Relaxed structures: I4/mmm SnF4(001) on Pnma YCuS2(100)

3 cells of SnF4(001) on 2 of YCuS2(100), with [100] along [010]; the film is strained by +2.2% and −3.3% in the plane and +0.6% along its normal. The learned potential PET-MAD placed the film on the substrate, for up to three pairs of terminations. DFT then relaxed up to 6 Å on each side of the interface, with the rest of the substrate held and the rest of the film rigid, and the same atoms of each slab alone.

The interface (12 Cu, 60 F, 24 S, 15 Sn and 12 Y atoms), relaxed in r2SCAN+rVV10:
123
Lattice="3.9301 0 0 0 12.4583 0 0 0 53.76" pbc="T T F"
S 2.951 4.713 7.239
S 2.951 10.943 7.239
Y 0.985 6.043 8.295
Y 0.985 12.272 8.295
Cu 2.96 3.857 9.344
Cu 2.96 10.087 9.344
S 2.947 1.51 9.447
S 2.947 7.739 9.447
Cu 0.983 2.311 10.571
S 0.985 4.642 10.556
Cu 0.983 8.54 10.571
S 0.985 10.871 10.556
Y 2.949 6.207 11.78
Y 2.949 12.437 11.78
S 0.983 1.491 12.712
S 0.983 7.721 12.712
S 2.948 4.606 13.943
S 2.948 10.835 13.943
Y 0.983 3.086 14.884
Y 0.983 9.316 14.884
Cu 2.948 5.463 16.059
Cu 2.948 11.692 16.059
S 2.948 1.57 16.163
S 2.948 7.799 16.163
S 0.983 4.659 17.191
S 0.983 10.888 17.191
Cu 0.983 0.766 17.295
Cu 0.983 6.995 17.295
Y 2.948 3.143 18.471
Y 2.948 9.372 18.471
S 0.983 1.623 19.411
S 0.983 7.852 19.411
S 2.948 4.738 20.642
S 2.948 10.967 20.642
Y 0.982 0.046 21.593
Y 0.982 6.225 21.586
Cu 2.945 10.132 22.746
Cu 2.947 3.912 22.811
S 2.947 7.797 22.754
S 2.946 1.567 22.901
Cu 0.981 8.588 23.794
S 0.98 10.912 23.848
S 0.982 4.703 23.972
Cu 0.978 2.345 24.114
Y 2.947 6.446 25.191
Y 2.945 12.401 25.206
S 0.981 7.998 25.952
S 0.98 1.345 26.148
F 2.945 11.058 27.063
F 2.945 3.326 27.374
F 2.945 6.126 27.411
F 0.978 10.899 28.815
F 2.943 8.864 28.917
F 2.949 0.619 28.95
F 0.98 6.89 29.052
Sn 2.943 10.986 29.055
F 0.983 2.572 29.166
Sn 2.948 2.721 29.164
Sn 2.946 6.808 29.262
F 2.946 4.772 29.513
F 2.944 10.951 30.955
F 0.981 0.507 31.103
F 2.952 2.552 31.053
F 0.987 4.759 31.116
F 0.981 8.919 31.097
F 2.95 6.941 31.153
Sn 0.984 0.578 33.002
F 2.949 0.58 33.002
F 0.98 2.655 33
Sn 0.984 4.731 33.002
F 2.949 4.732 33.002
F 0.98 6.808 33
Sn 0.984 8.883 33.002
F 2.949 8.885 33.002
F 0.98 10.96 33
F 0.986 0.579 34.904
F 2.948 2.656 34.926
F 0.986 4.732 34.904
F 2.948 6.809 34.926
F 0.986 8.885 34.904
F 2.948 10.961 34.926
F 2.945 0.579 36.825
F 0.984 2.656 36.827
Sn 2.949 2.654 36.828
F 2.945 4.731 36.825
F 0.984 6.809 36.827
Sn 2.949 6.807 36.828
F 2.945 8.884 36.825
F 0.984 10.961 36.827
Sn 2.949 10.96 36.828
F 2.951 2.656 38.73
F 2.951 6.809 38.73
F 2.951 10.961 38.73
F 0.983 0.58 38.751
F 0.983 4.732 38.751
F 0.983 8.885 38.751
Sn 0.984 0.578 40.653
F 2.949 0.58 40.652
F 0.98 2.655 40.65
Sn 0.984 4.731 40.653
F 2.949 4.732 40.652
F 0.98 6.808 40.65
Sn 0.984 8.883 40.653
F 2.949 8.885 40.652
F 0.98 10.96 40.65
F 0.983 0.577 42.545
F 0.983 4.73 42.545
F 0.983 8.883 42.545
F 2.944 2.649 42.682
F 2.944 6.802 42.682
F 2.944 10.954 42.682
F 2.952 0.567 44.604
Sn 2.946 2.639 44.574
F 0.981 2.66 44.569
F 2.952 4.72 44.604
F 0.981 6.813 44.569
Sn 2.946 6.792 44.574
F 2.952 8.873 44.604
Sn 2.946 10.945 44.574
F 0.981 10.966 44.569
F 2.939 2.645 46.452
F 2.939 6.798 46.452
F 2.939 10.95 46.452

The strained slab of I4/mmm SnF4(001) alone (60 F and 15 Sn atoms), relaxed in r2SCAN+rVV10:
75
Lattice="3.9301 0 0 0 12.4583 0 0 0 33.6" pbc="T T F"
F 2.951 2.607 7.22
F 2.95 6.76 7.22
F 2.95 10.912 7.22
F 2.952 0.533 9.06
F 0.986 2.62 9.088
Sn 2.951 2.608 9.093
F 2.952 4.686 9.06
F 0.986 6.773 9.088
Sn 2.951 6.761 9.093
F 2.951 8.839 9.06
F 0.986 10.925 9.088
Sn 2.951 10.913 9.093
F 2.951 2.612 10.983
F 2.952 6.766 10.983
F 2.951 10.918 10.983
F 0.989 0.54 11.085
F 0.989 4.693 11.085
F 0.988 8.846 11.085
Sn 0.991 0.54 12.976
F 2.956 0.542 12.975
F 0.987 2.617 12.973
Sn 0.991 4.693 12.976
F 2.956 4.695 12.975
F 0.987 6.77 12.973
Sn 0.991 8.846 12.976
F 2.956 8.848 12.975
F 0.987 10.923 12.973
F 0.993 0.542 14.878
F 2.955 2.618 14.899
F 0.993 4.694 14.878
F 2.955 6.771 14.899
F 0.993 8.847 14.878
F 2.955 10.924 14.899
F 2.952 0.541 16.799
F 0.991 2.618 16.8
Sn 2.956 2.617 16.801
F 2.952 4.694 16.799
F 0.991 6.771 16.8
Sn 2.956 6.769 16.801
F 2.952 8.847 16.799
F 0.991 10.924 16.8
Sn 2.956 10.922 16.801
F 0.99 0.542 18.725
F 2.958 2.618 18.703
F 0.99 4.695 18.725
F 2.958 6.771 18.703
F 0.99 8.848 18.725
F 2.958 10.924 18.703
Sn 0.991 0.54 20.626
F 2.956 0.542 20.626
F 0.987 2.617 20.624
Sn 0.991 4.693 20.626
F 2.956 4.695 20.626
F 0.987 6.77 20.624
Sn 0.991 8.846 20.626
F 2.956 8.848 20.626
F 0.987 10.923 20.624
F 0.99 0.539 22.518
F 0.99 4.692 22.518
F 0.99 8.845 22.518
F 2.951 2.611 22.656
F 2.951 6.764 22.656
F 2.951 10.917 22.656
F 0.988 2.623 24.543
Sn 2.953 2.602 24.548
F 0.988 6.775 24.543
Sn 2.953 6.754 24.548
F 0.988 10.928 24.543
Sn 2.953 10.907 24.548
F 2.959 0.53 24.577
F 2.959 4.682 24.577
F 2.959 8.835 24.577
F 2.946 2.607 26.426
F 2.946 6.76 26.426
F 2.946 10.913 26.426
